Relaxed point defects in Os2AlV (Fm-3m)

Each is one defect in a periodic cell, named by the atoms that it adds and removes. Nearby atoms may have rearranged, and its site needn't be the most stable one. Unless it was free, the lattice is the bulk crystal's, which may come from another functional.

One Al vacancy (Al15Os32V16), relaxed in r2SCAN:
63
Lattice="-5.9966 5.9966 -5.9966 5.9966 5.9966 -5.9966 5.9966 -5.9966 -5.9966" pbc="T T T"
Os 4.496 4.496 -13.49
Al 2.991 2.991 -11.993
V 5.997 2.998 -11.993
V 2.998 5.997 -11.993
Os 1.473 1.473 -10.52
Os 4.5 1.5 -10.493
Os 7.494 1.5 -10.493
Os 1.5 4.5 -10.493
Os 4.496 4.496 -10.496
Os 1.5 7.494 -10.493
V 0 0 -9.043
Al 2.991 0 -9.002
V 5.997 0 -8.995
Al 9.002 0 -9.002
Al 0 2.991 -9.002
V 2.998 2.998 -8.995
Al 5.997 3.005 -8.988
V 0 5.997 -8.995
Al 3.005 5.997 -8.988
Al 0 9.002 -9.002
Os 1.5 -1.5 -7.494
Os 4.496 -1.497 -7.497
Os 7.497 -1.497 -7.497
Os -1.5 1.5 -7.494
Os 1.5 1.5 -7.494
Os 4.496 1.497 -7.497
Os 7.497 1.497 -7.497
Os -1.497 4.496 -7.497
Os 1.497 4.496 -7.497
Os 4.524 4.524 -7.47
Os -1.497 7.497 -7.497
Os 1.497 7.497 -7.497
Al 3.005 -3.005 -5.997
V 5.997 -3.046 -5.997
Al 0 0 -5.997
V 2.998 0 -5.997
Al 5.997 0 -5.997
Al -3.005 3.005 -5.997
V 0 2.998 -5.997
Al 3.005 3.005 -5.997
V 5.997 3.046 -5.997
V -3.046 5.997 -5.997
Al 0 5.997 -5.997
V 3.046 5.997 -5.997
Os 4.524 -4.524 -4.524
Os 1.5 -1.5 -4.5
Os 4.496 -1.497 -4.496
Os -1.5 1.5 -4.5
Os 1.5 1.5 -4.5
Os 4.496 1.497 -4.496
Os -4.524 4.524 -4.524
Os -1.497 4.496 -4.496
Os 1.497 4.496 -4.496
Os 4.524 4.524 -4.524
V 2.998 -2.998 -2.998
V 0 0 -2.95
Al 2.991 0 -2.991
V -2.998 2.998 -2.998
Al 0 2.991 -2.991
V 2.998 2.998 -2.998
Os 1.473 -1.473 -1.473
Os -1.473 1.473 -1.473
Os 1.473 1.473 -1.473
